Relaxed surfaces of AgSr2B2O6 (C2/m)

Miller indices refer to the conventional cell with roughly a = 10.3 Å, b = 5.1 Å, c = 6.2 Å, beta = 116.3°. A slab's termination, or an adsorbate's site, needn't be the most stable one. Unless it was free, the lattice is the bulk crystal's, which may come from another functional.

A (001) slab with CO added as an adsorbate (4 Ag, 8 B, 1 C, 25 O and 8 Sr atoms), relaxed in r2SCAN with the first 14 atoms held:
46
Lattice="5.5775 0 0 -0.9467 9.0482 0 0 0 24.1909" pbc="T T F"
O 0.742 1.181 6.492
O 1.792 3.234 6.492
O 3.042 5.712 6.496
O 4.101 7.759 6.487
Sr 4.773 3.263 6.576
Sr 1.503 7.795 6.574
B 1.908 1.879 6.742
B 4.213 6.406 6.741
O 3.061 1.289 7.167
O -0.214 5.811 7.165
Ag 5.559 0.008 8.081
Ag 2.296 4.533 8.08
O 4.862 3.222 8.968
O 1.591 7.747 8.968
B 0.404 2.646 9.47
B 2.713 7.174 9.469
O 0.491 1.29 9.745
Sr 3.104 1.264 9.741
O 1.559 3.368 9.738
Sr -0.164 5.792 9.738
O 2.802 5.816 9.74
O 3.865 7.896 9.743
O 3.967 2.366 11.939
O 5.037 4.442 11.936
Sr 2.422 4.465 11.937
O 0.722 6.881 11.94
Sr -0.83 8.991 11.947
O 1.78 8.962 11.94
B 5.125 3.084 12.209
B 1.873 7.606 12.215
O 0.666 2.507 12.71
O 2.995 7.035 12.717
Ag 3.226 1.203 13.596
Ag -0.029 5.723 13.596
O 2.447 4.444 14.508
O -0.768 8.97 14.523
B 3.601 3.863 14.936
B 0.381 8.371 14.94
Sr 0.734 2.486 15.127
Sr 3.093 6.974 15.111
O 2.506 0.007 15.182
O 3.727 2.508 15.189
O 4.762 4.569 15.186
O 0.494 7.016 15.184
C 2.376 1.599 17.444
O 3.212 1.162 18.063

A (001) slab with H2O added as an adsorbate (4 Ag, 8 B, 2 H, 25 O and 8 Sr atoms), relaxed in r2SCAN with the first 14 atoms held:
47
Lattice="5.5775 0 0 -0.9467 9.0482 0 0 0 24.1909" pbc="T T F"
O 0.742 1.181 6.492
O 1.792 3.234 6.492
O 3.042 5.712 6.496
O 4.101 7.759 6.487
Sr 4.773 3.263 6.576
Sr 1.503 7.795 6.574
B 1.908 1.879 6.742
B 4.213 6.406 6.741
O 3.061 1.289 7.167
O -0.214 5.811 7.165
Ag 5.559 0.008 8.081
Ag 2.296 4.533 8.08
O 4.862 3.222 8.968
O 1.591 7.747 8.968
B 0.406 2.649 9.47
B 2.713 7.172 9.468
O 0.496 1.292 9.74
Sr 3.101 1.268 9.737
O 1.557 3.373 9.744
Sr -0.162 5.787 9.742
O 2.802 5.815 9.741
O 3.866 7.894 9.738
O 4.005 2.348 11.933
O 0.694 6.893 11.934
Sr -0.845 8.986 11.927
O 1.762 8.968 11.936
O 5.043 4.439 11.954
Sr 2.438 4.475 11.957
B 5.15 3.082 12.218
B 1.854 7.606 12.206
O 0.698 2.52 12.719
O 2.973 7.031 12.703
Ag 3.238 1.201 13.576
Ag -0.042 5.736 13.611
O 2.545 4.447 14.53
O -0.849 8.985 14.49
B 3.681 3.835 14.946
B 0.31 8.417 14.92
Sr 0.813 2.432 15.116
O 3.803 2.477 15.148
O 2.398 0.108 15.182
O 4.865 4.511 15.234
O 0.458 7.069 15.175
Sr 3.006 7.078 15.152
H 4.583 5.436 16.614
O 4.179 6.071 17.268
H -0.654 6.616 17.537

A (001) slab with H2O added as an adsorbate (4 Ag, 8 B, 2 H, 25 O and 8 Sr atoms), relaxed in r2SCAN with the first 14 atoms held:
47
Lattice="5.5775 0 0 -0.9467 9.0482 0 0 0 24.1909" pbc="T T F"
O 0.742 1.181 6.492
O 1.792 3.234 6.492
O 3.042 5.712 6.496
O 4.101 7.759 6.487
Sr 4.773 3.263 6.576
Sr 1.503 7.795 6.574
B 1.908 1.879 6.742
B 4.213 6.406 6.741
O 3.061 1.289 7.167
O -0.214 5.811 7.165
Ag 5.559 0.008 8.081
Ag 2.296 4.533 8.08
O 4.862 3.222 8.968
O 1.591 7.747 8.968
B 0.405 2.649 9.471
B 2.713 7.172 9.468
O 0.495 1.292 9.741
Sr 3.101 1.268 9.737
O 1.557 3.373 9.745
Sr -0.162 5.786 9.741
O 2.801 5.815 9.742
O 3.866 7.894 9.738
O 4.007 2.346 11.932
O 0.696 6.891 11.936
Sr -0.844 8.985 11.926
O 1.763 8.966 11.937
O 5.045 4.437 11.953
Sr 2.439 4.475 11.957
B 5.152 3.081 12.22
B 1.855 7.605 12.207
O 0.699 2.517 12.722
O 2.975 7.031 12.703
Ag 3.237 1.201 13.574
Ag -0.042 5.736 13.611
O 2.543 4.445 14.529
O -0.851 8.981 14.492
B 3.679 3.832 14.945
B 0.309 8.415 14.921
Sr 0.81 2.428 15.117
O 3.799 2.474 15.149
O 2.398 0.106 15.18
O 4.865 4.507 15.228
O 0.461 7.068 15.178
Sr 3.004 7.075 15.153
H 4.596 5.453 16.617
O 4.221 6.1 17.273
H -0.597 6.661 17.458

A (001) slab (4 Ag, 8 B, 24 O and 8 Sr atoms), relaxed in r2SCAN with the first 14 atoms held:
44
Lattice="5.5775 0 0 -0.9467 9.0482 0 0 0 24.1909" pbc="T T F"
O 0.742 1.181 6.492
O 1.792 3.234 6.492
O 3.042 5.712 6.496
O 4.101 7.759 6.487
Sr 4.773 3.263 6.576
Sr 1.503 7.795 6.574
B 1.908 1.879 6.742
B 4.213 6.406 6.741
O 3.061 1.289 7.167
O -0.214 5.811 7.165
Ag 5.559 0.008 8.081
Ag 2.296 4.533 8.08
O 4.862 3.222 8.968
O 1.591 7.747 8.968
B 0.404 2.647 9.471
B 2.713 7.173 9.469
O 0.491 1.29 9.745
Sr 3.103 1.266 9.741
O 1.559 3.368 9.74
Sr -0.164 5.791 9.738
O 2.801 5.815 9.741
O 3.865 7.895 9.741
O 3.976 2.362 11.938
O 5.04 4.441 11.936
Sr 2.427 4.466 11.939
O 0.711 6.886 11.938
Sr -0.834 8.989 11.938
O 1.777 8.965 11.938
B 5.128 3.084 12.21
B 1.865 7.608 12.209
O 0.672 2.51 12.713
O 2.986 7.033 12.709
Ag 3.23 1.2 13.599
Ag -0.03 5.724 13.597
O 2.473 4.444 14.513
O -0.791 8.968 14.513
B 3.626 3.853 14.936
B 0.362 8.377 14.937
Sr 0.758 2.464 15.105
Sr 3.073 6.99 15.102
O 2.475 0.025 15.188
O 3.742 2.5 15.189
O 4.794 4.549 15.183
O 0.479 7.022 15.187

A (11-2) slab (10 Ag, 20 B, 60 O and 20 Sr atoms), relaxed in r2SCAN:
110
Lattice="9.6798 0 0 -1.6197 11.0368 0 0 0 27.1469" pbc="T T F"
O -0.039 0.314 7.902
O 3.727 2.348 7.92
O -0.849 5.833 7.902
O 2.917 7.867 7.919
Sr 9.031 3.128 8.093
Sr 8.221 8.646 8.094
Ag 5.711 1.929 8.299
Ag 4.902 7.448 8.299
B 8.364 0.114 8.383
B 3.083 3.47 8.381
B 7.554 5.632 8.383
B 2.274 8.988 8.381
O 6.993 4.398 8.52
O 3.54 4.718 8.512
O 6.183 9.916 8.52
O 2.731 10.237 8.512
O 1.754 3.171 8.827
O 0.945 8.69 8.827
O 7.659 1.261 8.86
O 6.85 6.779 8.861
Sr 2.243 0.585 8.957
Sr 1.433 6.104 8.957
Sr 5.178 4.89 10.317
Sr 4.368 10.408 10.317
O 5.529 2.188 10.548
O -0.316 3.917 10.453
O 4.72 7.707 10.548
O -1.125 9.435 10.453
O 0.511 0.75 11.022
O 3.591 0.825 11.039
B 4.244 2.001 11.03
Ag 1.681 3.541 10.959
B 8.777 5.07 10.986
O -0.299 6.268 11.022
O 2.781 6.343 11.039
B 3.435 7.52 11.03
Ag 0.872 9.059 10.959
B 7.967 10.588 10.986
Sr 7.842 2.176 11.521
O 3.668 3.176 11.536
O 7.505 4.84 11.506
Sr 7.033 7.695 11.521
O 2.859 8.694 11.536
O 6.695 10.358 11.506
O 6.184 0.242 12.947
O 5.374 5.76 12.948
Sr 1.918 1.031 13.093
O 1.509 3.902 13.054
Sr 1.109 6.549 13.093
O 0.699 9.42 13.054
O -0.352 2.444 13.526
O -1.161 7.963 13.527
B 5.597 1.346 13.556
O 6.186 2.555 13.62
B 0.237 3.653 13.59
Ag 7.352 5.259 13.573
B 4.787 6.864 13.557
O 5.376 8.073 13.62
B -0.573 9.171 13.59
Ag 6.542 10.777 13.573
O 4.326 1.097 14.093
Sr 3.916 3.968 14.054
O 3.516 6.615 14.093
Sr 3.106 9.487 14.054
O -0.35 4.757 14.199
O -1.16 10.275 14.199
O 8.009 0.159 15.641
O 2.166 1.823 15.611
Sr 7.672 2.822 15.626
O 7.199 5.677 15.641
O 1.356 7.342 15.611
Sr 6.862 8.341 15.626
B 1.59 2.997 16.117
O 2.243 4.174 16.107
O 5.323 4.249 16.125
B 0.78 8.516 16.117
O 1.434 9.693 16.108
O 4.514 9.767 16.125
Ag 4.153 1.458 16.188
B 5.928 5.447 16.161
Ag 3.343 6.976 16.188
B 5.118 10.966 16.161
O 0.305 2.81 16.599
O -0.505 8.329 16.599
O 6.15 1.082 16.694
O 5.34 6.6 16.694
Sr 0.656 0.109 16.83
Sr -0.153 5.628 16.829
Sr 3.591 4.414 18.19
Sr 2.782 9.932 18.19
O 4.079 1.828 18.32
O 7.855 3.738 18.286
O 3.27 7.346 18.32
O 7.045 9.256 18.287
O 2.294 0.281 18.635
O 8.521 0.601 18.627
O 1.484 5.799 18.634
O 7.712 6.119 18.627
B 2.751 1.529 18.766
Ag 0.123 3.069 18.848
B 7.15 4.885 18.764
B 1.941 7.047 18.766
Ag -0.687 8.588 18.848
B 6.341 10.403 18.764
Sr 6.483 1.871 19.053
Sr 5.674 7.39 19.053
O 2.107 2.65 19.228
O 5.874 4.685 19.245
O 1.298 8.169 19.227
O 5.064 10.203 19.245

A (51-3) slab (8 Ag, 16 B, 48 O and 16 Sr atoms), relaxed in r2SCAN:
88
Lattice="6.4838 0 0 3.2006 13.2603 0 0 0 29.3492" pbc="T T F"
O 6.9 2.96 8.024
B 1.391 2.228 8.55
O 1.386 0.846 8.663
Ag 9.231 13.251 8.829
O 6.643 10.031 8.992
O 7.418 12.305 9.017
Sr 4.896 3.453 9.07
O 2.532 2.79 9.191
O 3.045 7.612 9.435
Sr 4.301 9.845 9.369
B 7.557 10.964 9.367
B 3.894 6.793 10.072
O 3.818 5.399 10.155
O 8.644 10.623 10.163
Ag 1.901 4.399 10.448
O 5.416 1.406 10.518
Sr 7.413 8.197 10.504
Sr 2.93 0.641 10.613
O 4.982 7.325 10.79
O 6.501 3.445 11.06
O 4.877 11.654 11.058
B 6.472 2.046 11.178
O 7.689 5.872 11.839
B 5.826 11.062 11.811
O 0.899 1.374 11.916
O 5.932 9.689 11.954
Sr 9.237 12.393 12.125
Ag 4.088 8.701 12.299
Sr 5.175 5.246 12.409
O 3.729 2.856 12.534
O 6.782 11.779 12.52
B 2.137 6.45 12.705
O 2.144 7.85 12.719
B 4.592 2.212 13.337
O 4.617 0.836 13.545
O 2.97 5.739 13.492
Sr 1.587 3.415 13.608
O 3.209 10.187 13.649
Ag 5.947 13.187 13.89
O 5.58 2.875 14.083
O 5.695 7.261 14.128
Sr 7.214 9.652 14.117
B 4.143 10.849 14.442
O 4.084 12.242 14.368
B 6.586 6.612 14.91
O 6.645 5.22 14.984
Sr 3.516 7.809 15.236
O 5.034 10.201 15.224
O 1.95 1.325 15.271
Ag 4.783 4.274 15.463
Sr 5.942 0.785 15.745
O 7.52 7.274 15.704
O 2.911 3.364 15.809
O 7.76 11.722 15.863
B 2.937 1.988 16.018
O 8.585 9.61 16.634
B 8.592 11.011 16.649
O 3.8 1.346 16.821
O 3.947 5.682 16.833
Sr 5.555 12.214 16.944
Ag 6.642 8.76 17.055
Sr 1.492 5.068 17.228
O 6.63 2.827 17.436
O 4.797 7.772 17.398
B 4.903 6.399 17.542
O 3.041 11.588 17.515
B 1.056 2.154 18.175
O 1.027 0.755 18.294
O 5.852 5.807 18.294
O 5.748 10.136 18.563
Sr 4.599 3.559 18.739
O 2.112 2.795 18.836
Sr 3.316 9.264 18.85
Ag 8.828 13.062 18.906
O 2.085 6.838 19.189
O 6.911 12.061 19.199
B 6.835 10.667 19.281
O 7.684 9.849 19.918
B 3.172 6.496 19.985
Sr 6.428 7.615 19.984
O 4.997 1.411 20.163
Sr 2.632 0.747 20.283
O 3.311 5.155 20.335
O 4.086 7.429 20.36
Ag 1.498 4.209 20.523
O 6.143 3.354 20.689
B 6.137 1.973 20.803
O 0.629 1.241 21.329

A (113) slab (8 Ag, 16 B, 48 O and 16 Sr atoms), relaxed in r2SCAN:
88
Lattice="5.5775 0 0 -0.9834 15.7646 0 0 0 28.646" pbc="T T F"
O 4.484 14.021 7.691
Sr 1.545 13.821 7.874
O 1.67 1.539 8.002
B 4.414 12.844 8.434
O 3.209 12.169 8.467
Ag 0.164 0.114 8.75
B 1.138 2.538 8.816
O -0.059 12.351 9.076
O 1.844 3.614 9.162
O 1.81 9.766 9.324
Sr 4.796 9.761 9.407
O 0.029 2.095 9.542
Sr 3.285 1.689 10.034
B 1.935 8.587 10.047
O 1.69 14.865 9.99
O 0.768 7.834 10.096
Ag 2.349 11.541 10.365
O 3.098 8.201 10.629
B 2.777 14.512 10.741
Sr 2.32 5.456 10.767
O 3.901 15.313 10.79
O 4.952 5.519 11.002
Sr -0.161 13.266 11.523
O 2.815 13.336 11.476
O 3.978 3.499 11.612
B 5.117 4.313 11.645
O 4.842 10.623 11.655
Ag -0.038 7.281 11.967
O 0.672 3.929 12.285
B 0.387 10.253 12.319
O 1.539 11.03 12.325
O 2.683 1.249 12.438
Sr 0.11 1.316 12.482
O 0.475 9.067 13.039
Sr 3.069 9.007 13.054
B 2.814 0.069 13.17
O 2.444 6.358 13.175
O 0.694 15.036 13.157
Ag 3.17 3.059 13.535
O 2.957 15.512 13.836
B 3.559 6.026 13.853
O 4.704 6.828 13.885
O -0.556 12.759 14.042
Sr 2.419 12.782 14.027
Sr 0.698 4.836 14.626
O 3.673 4.859 14.61
O 0.16 2.107 14.817
O 3.99 10.79 14.768
B -0.443 11.592 14.8
Ag -0.054 14.559 15.117
B 1.286 1.784 15.483
O 2.423 2.581 15.495
O 0.673 11.259 15.477
Sr 0.049 8.611 15.6
O 2.643 8.551 15.613
Sr 3.989 0.536 16.172
O 1.417 0.604 16.215
O 1.579 6.587 16.327
B 2.731 7.365 16.333
O 2.443 13.688 16.368
Ag 3.155 10.337 16.686
O 3.854 6.995 16.997
B 3.576 13.305 17.008
O -0.863 14.12 17.04
Sr 3.278 4.352 17.13
O 0.303 4.282 17.176
O 3.743 12.099 17.65
O 4.793 2.305 17.862
B 0.34 3.105 17.911
Sr 0.796 12.162 17.886
O 0.021 9.417 18.024
Ag 0.769 6.076 18.287
Sr 0.814 0.164 18.62
B 1.183 9.031 18.606
O 2.35 9.783 18.557
O 1.427 2.752 18.662
O 3.084 15.522 19.106
Sr 3.9 7.856 19.246
O 1.308 7.851 19.328
O 1.271 14.002 19.492
O 3.176 5.266 19.574
B 1.978 15.079 19.836
Ag 3.933 1.739 19.899
B 4.28 4.773 20.216
O -0.092 5.448 20.184
O 2.431 0.313 20.651
Sr 1.572 3.796 20.779
O 4.21 3.596 20.959

A (40-1) slab (10 Ag, 20 B, 60 O and 20 Sr atoms), relaxed in r2SCAN:
110
Lattice="10.1644 0 0 2.5412 10.9934 0 0 0 26.9651" pbc="T T F"
O 2.54 9.333 8.024
O 7.622 9.33 8.021
B 2.539 7.978 8.216
B 7.621 7.975 8.22
Sr 5.08 1.883 8.436
Sr 10.162 1.882 8.436
Ag 5.081 5.647 8.45
Ag 10.163 5.646 8.45
O 3.729 7.329 8.502
O 6.431 7.329 8.51
O 8.811 7.328 8.511
O 11.513 7.33 8.5
O 1.339 3.946 8.653
O 3.741 3.946 8.654
O 6.421 3.947 8.658
O 8.823 3.946 8.66
Sr 5.081 9.356 8.739
Sr 10.162 9.356 8.738
O 2.541 0.915 8.77
O 7.622 0.915 8.768
B 2.54 4.225 9.301
B 7.622 4.226 9.306
B 2.54 1.362 10.049
B 7.622 1.362 10.048
O 2.539 4.667 10.592
O 7.621 4.668 10.597
O 1.361 1.617 10.749
O 6.443 1.617 10.749
O 8.8 1.618 10.75
O 3.718 1.618 10.75
Sr 2.54 7.107 10.83
Sr 7.623 7.108 10.835
Ag 2.54 10.96 11.026
Ag 7.622 10.96 11.026
Sr 5.079 3.934 11.167
Sr 10.162 3.934 11.166
O 3.916 9.35 11.172
O 11.329 9.35 11.171
O 6.247 9.35 11.172
O 8.998 9.35 11.172
O 5.079 6.371 11.482
O 10.165 6.371 11.482
B 5.082 9.613 11.888
B 10.164 9.612 11.887
B 5.082 6.826 12.747
B 10.165 6.826 12.747
Sr 2.54 1.609 13.147
Sr 7.622 1.608 13.146
O 5.082 10.074 13.157
O 10.165 10.073 13.156
O 1.168 3.772 13.5
O 3.911 3.77 13.504
O 6.251 3.771 13.502
O 8.994 3.77 13.506
Ag 2.541 5.425 13.483
Ag 7.623 5.425 13.483
O 3.914 7.077 13.465
O 6.253 7.079 13.459
O 8.996 7.078 13.463
O 11.335 7.079 13.461
O 5.082 0.776 13.809
O 10.165 0.775 13.808
Sr 2.542 9.24 13.818
Sr 7.624 9.241 13.819
B 5.081 4.023 14.219
B 10.165 4.023 14.218
B 5.083 1.237 15.078
B 10.165 1.236 15.077
O 5.082 4.478 15.483
O 10.168 4.478 15.483
O 1.166 1.499 15.793
O 3.918 1.499 15.794
O 6.248 1.499 15.793
O 9 1.499 15.793
Sr 5.085 6.915 15.799
Sr 10.168 6.915 15.798
Ag 5.083 10.883 15.939
Ag 10.165 10.883 15.939
Sr 2.542 3.742 16.136
Sr 7.624 3.741 16.13
O 3.721 9.232 16.216
O 6.447 9.231 16.215
O 8.803 9.232 16.217
O 11.529 9.231 16.215
O 2.543 6.182 16.373
O 7.625 6.181 16.368
B 2.542 9.487 16.916
B 7.625 9.487 16.917
B 2.543 6.624 17.664
B 7.625 6.623 17.659
Sr 5.085 1.493 18.227
Sr 10.166 1.493 18.227
O 2.541 9.934 18.196
O 7.624 9.934 18.197
O 3.743 6.903 18.312
O 6.424 6.903 18.306
O 8.825 6.902 18.307
O 11.506 6.903 18.311
O 1.353 3.52 18.463
O 3.734 3.519 18.465
O 6.436 3.521 18.454
O 8.816 3.52 18.455
Ag 5.084 5.203 18.515
Ag 10.166 5.202 18.515
Sr 5.085 8.967 18.529
Sr 10.166 8.966 18.529
B 2.543 2.871 18.749
B 7.625 2.874 18.745
O 2.543 1.516 18.941
O 7.625 1.519 18.944

A (31-2) slab (10 Ag, 20 B, 60 O and 20 Sr atoms), relaxed in r2SCAN with the first 34 atoms held:
110
Lattice="9.0976 0 0 1.7234 12.8528 0 0 0 26.4342" pbc="T T F"
Sr 7.215 5.191 11.317
Sr 8.077 11.617 11.317
O 7.348 1.163 11.617
O 4.724 4.088 11.62
O 8.21 7.589 11.617
O 5.586 10.514 11.62
O 2.999 1.572 12.443
O 9.473 4.497 12.446
O 3.861 7.998 12.443
O 10.335 10.923 12.446
Sr 0.508 0.469 12.746
Sr 1.37 6.895 12.746
O 5.048 0.386 12.897
O 5.91 6.812 12.897
B 3.683 0.603 13.082
B 4.544 7.029 13.082
Ag 6.281 2.111 13.217
Ag 7.143 8.537 13.217
B 8.879 3.618 13.352
B 9.741 10.045 13.352
O 7.514 3.835 13.537
O 8.376 10.262 13.537
Sr 2.956 3.752 13.689
Sr 3.818 10.179 13.689
O 0.465 2.649 13.991
O 3.951 6.151 13.988
O 1.327 9.076 13.991
O 4.813 12.577 13.988
O 7.838 0.133 14.814
O 5.214 3.058 14.817
O 8.7 6.56 14.814
O 6.076 9.485 14.817
Sr 6.209 5.457 15.117
Sr 7.071 11.883 15.117
O 2.153 4.476 7.798
O 3.014 10.903 7.798
O 8.303 1.103 7.885
O 9.165 7.529 7.885
Sr 8.979 3.395 8.194
Sr 9.841 9.821 8.194
B 3 3.582 8.339
O 4.377 3.624 8.338
Ag 5.615 5.269 8.329
B 3.862 10.008 8.338
O 5.238 10.05 8.338
Ag 6.477 11.696 8.329
B 7.413 0.248 8.45
O 6.031 0.46 8.351
B 8.275 6.674 8.45
O 6.893 6.886 8.35
Sr 1.268 0.151 8.998
Sr 2.13 6.578 8.998
O 2.454 2.493 9.082
O 3.316 8.92 9.082
O 8.701 5.586 9.195
O 9.563 12.013 9.195
O 7.309 3.034 10.106
O 8.171 9.46 10.106
Sr 4.816 1.983 10.174
O 4.681 6.041 10.17
Sr 5.678 8.409 10.174
O 5.542 12.468 10.17
O 9.334 1.835 10.622
O 10.196 8.261 10.622
B 7.963 2.053 10.752
B 8.825 8.479 10.752
Ag 1.527 3.482 10.868
Ag 2.388 9.909 10.868
B 4.072 5.078 10.977
B 4.934 11.505 10.977
O 2.684 5.248 11.112
O 3.546 11.674 11.112
O 1.642 5.4 15.322
O 2.504 11.826 15.322
B 9.352 5.569 15.457
B 10.213 11.995 15.457
Ag 1.938 0.739 15.566
Ag 2.8 7.165 15.566
B 4.599 2.168 15.682
B 5.461 8.594 15.682
O 3.228 2.386 15.812
O 4.09 8.813 15.812
O 5.253 1.187 16.329
Sr 7.746 2.238 16.26
O 8.744 4.606 16.264
O 6.115 7.614 16.329
Sr 8.608 8.665 16.26
O 9.605 11.032 16.264
O 4.723 5.061 17.24
O 5.584 11.487 17.24
O 1.01 1.728 17.352
Sr 2.197 4.07 17.436
O 1.872 8.154 17.352
Sr 3.058 10.496 17.436
B 5.149 3.973 17.984
B 6.011 10.4 17.985
B 0.465 0.639 18.096
O 8.186 0.597 18.096
O 6.531 3.761 18.083
Ag 7.809 5.378 18.105
O 9.047 7.024 18.096
B 1.326 7.066 18.096
O 7.393 10.188 18.084
Ag 8.67 11.805 18.106
Sr 3.583 0.826 18.241
Sr 4.444 7.253 18.24
O 4.259 3.118 18.55
O 5.12 9.545 18.55
O 2.174 6.171 18.636
O 3.035 12.598 18.636

A (001) slab (4 Ag, 8 B, 24 O and 8 Sr atoms), relaxed in r2SCAN:
44
Lattice="5.5775 0 0 -0.9467 9.0482 0 0 0 24.1909" pbc="T T F"
O 0.748 1.172 7.741
O 1.803 3.233 7.741
O 3.063 5.696 7.741
O 4.119 7.757 7.741
Sr 4.778 3.264 7.829
Sr 1.516 7.788 7.829
B 1.912 1.877 7.992
B 4.227 6.401 7.992
O 3.064 1.286 8.42
O -0.198 5.81 8.42
Ag 5.563 0.008 9.334
Ag 2.301 4.532 9.334
O 4.862 3.222 10.224
O 1.6 7.746 10.224
B 0.406 2.648 10.727
B 2.721 7.172 10.727
O 0.489 1.289 10.999
Sr 3.104 1.266 10.998
O 1.557 3.374 10.999
Sr -0.158 5.79 10.998
O 2.804 5.813 10.999
O 3.872 7.898 10.999
O 3.984 2.354 13.192
O 5.052 4.439 13.191
Sr 2.437 4.462 13.192
O 0.722 6.878 13.192
Sr -0.825 8.986 13.192
O 1.79 8.963 13.191
B 5.135 3.08 13.464
B 1.873 7.604 13.464
O 0.679 2.506 13.966
O 2.994 7.03 13.966
Ag 3.24 1.196 14.856
Ag -0.022 5.72 14.856
O 2.477 4.442 15.771
O -0.785 8.966 15.771
B 3.629 3.851 16.199
B 0.367 8.376 16.199
Sr 0.762 2.464 16.362
Sr 3.078 6.988 16.362
O 2.478 0.032 16.45
O 3.738 2.495 16.45
O 4.793 4.556 16.45
O 0.476 7.02 16.45

A (13-1) slab (8 Ag, 16 B, 48 O and 16 Sr atoms, net moment 2 μB), relaxed in r2SCAN:
88
Lattice="9.1269 0 0 2.7668 9.32 0 0 0 28.4378" pbc="T T F"
O 9.395 7.939 7.524
O 4.952 0.261 7.946
Sr 10.738 6.018 8.037
B 8.271 8.32 8.166
Ag 10.849 9.187 8.545
O 3.113 4.284 8.612
O 8.765 4.605 8.603
O 2.853 0.87 8.984
B 4.179 0.856 8.963
O 7.641 7.594 9.189
O 3.269 7.553 9.369
Sr 1.356 2.708 9.545
Sr 6.738 3.038 9.524
B 3.829 4.328 9.761
O 4.964 1.328 10.023
O 5.112 4.705 9.971
O 8.394 1.287 10.14
Ag 8.098 5.753 10.093
O 10.519 6.652 10.536
B 2.705 7.034 10.499
Sr 5.31 8.292 10.565
O 3.087 3.88 10.922
O 8.774 4.174 11.211
Sr 9.048 8.611 11.22
B 9.021 0.877 11.326
O 1.222 1.052 11.517
O 3.51 6.875 11.642
Ag 3.925 2.135 11.733
O 7.142 6.696 11.747
O 6.749 3.192 12.071
B 8.027 3.56 12.228
O 8.218 0.336 12.329
Sr 5.115 5.035 12.56
Sr 1.56 5.069 12.665
O 4.824 0.513 12.768
B 7.767 6.564 13.005
O 9.04 6.969 13.207
Ag 2.767 7.949 13.348
O 8.761 3.34 13.385
O 3.029 3.073 13.461
O 5.609 8.864 13.772
B 6.866 9.303 13.827
O 6.996 6.015 14.018
Sr 1.213 1.394 14.177
Sr 6.719 1.586 14.246
O 3.672 6.261 14.389
B 3.832 2.972 14.598
O 5.094 3.392 14.649
O 11.034 8.991 15.034
O 7.638 9.274 15.014
Ag 7.913 4.382 15.091
O 1.65 5.331 15.263
B 2.947 5.703 15.437
O 3.131 2.371 15.663
Sr 9.186 7.249 15.826
Sr 5.511 7.221 15.873
O 8.815 2.705 16.074
B 2.632 8.79 16.21
O 3.933 9.121 16.324
O 3.611 5.532 16.649
Ag 4.002 0.812 16.661
O 7.2 5.437 16.808
O 6.704 1.984 16.944
B 8.031 2.166 17.105
Sr 1.668 3.703 17.224
O 11.018 8.247 17.246
O 7.608 8.521 17.535
O 9.318 5.654 17.919
Sr 5.356 4.034 17.96
B 8.007 5.274 17.961
O 3.023 1.552 18.298
O 8.709 1.786 18.264
Ag 2.626 6.552 18.413
O 5.593 7.621 18.457
B 6.87 7.983 18.68
Sr 6.635 0.295 18.923
Sr 3.9 9.262 18.916
O 7.429 4.758 19.08
O 3.041 4.516 19.252
B 3.725 2.015 19.43
O 5.041 2.083 19.49
O 7.644 7.944 19.781
O 11.06 7.874 19.918
Ag 8.887 3.147 19.955
B 2.392 3.811 20.253
O 2.811 2.467 20.403
Sr 9.255 6.308 20.424
O 1.328 4.264 20.958

A (11-3) slab (6 Ag, 12 B, 36 O and 12 Sr atoms), relaxed in r2SCAN with the first 24 atoms held:
66
Lattice="5.5775 0 0 -1.8567 13.5339 0 0 0 26.6457" pbc="T T F"
O 3.076 5.853 11.373
O 2.96 11.815 11.599
B 4.238 6.396 11.922
O -0.225 5.673 12.144
Sr 1.523 7.783 12.222
O 4.141 7.755 12.218
Ag 2.315 4.135 12.405
O 0.489 0.514 12.591
Sr 3.107 0.486 12.587
O 4.855 2.597 12.665
B 0.393 1.873 12.887
O -0.186 9.988 13.21
O 1.554 2.416 13.436
B 0.976 10.53 13.758
O 2.091 9.807 13.981
O 0.879 11.889 14.055
Sr 3.839 11.917 14.058
Ag -0.947 8.269 14.241
Sr -0.155 4.621 14.424
O 2.805 4.649 14.428
O 1.593 6.731 14.501
B 2.708 6.008 14.724
O 3.986 0.589 15.047
O 3.87 6.55 15.272
O 2.102 11.146 7.883
B 3.262 11.689 8.379
Ag 1.491 9.311 8.631
O -1.129 11.104 8.598
Sr 0.55 12.948 8.704
O 3.081 13.054 8.71
O -0.582 5.645 8.908
Sr 2.234 5.898 9.056
B -0.619 7.004 9.174
O 3.815 7.741 9.152
O 0.6 7.615 9.593
O 0.742 1.727 9.738
B 1.973 2.258 10.094
O 3.088 1.521 10.259
O 1.973 3.652 10.252
Sr 4.837 3.668 10.417
Ag 5.543 0.005 10.616
Sr -1.065 9.794 10.642
O 1.856 9.896 10.861
O 0.67 12.003 10.915
B 1.775 11.246 11.101
B 5.171 1.158 15.545
O 0.699 0.4 15.731
O 5.09 2.508 15.785
Sr 2.433 2.61 16.004
Ag 1.403 12.399 16.029
Sr 2.109 8.736 16.228
O -0.604 8.752 16.393
O 3.859 10.883 16.387
B -0.604 10.146 16.552
O 0.627 10.677 16.907
O 0.769 4.789 17.053
O 3.131 4.663 17.494
B 1.988 5.4 17.472
Sr -0.865 6.505 17.59
O 1.951 6.758 17.737
O 2.009 12.884 17.935
Sr -1.038 12.99 17.942
O 2.499 1.3 18.048
Ag -0.122 3.093 18.015
B 3.684 0.715 18.267
O 4.845 1.258 18.763
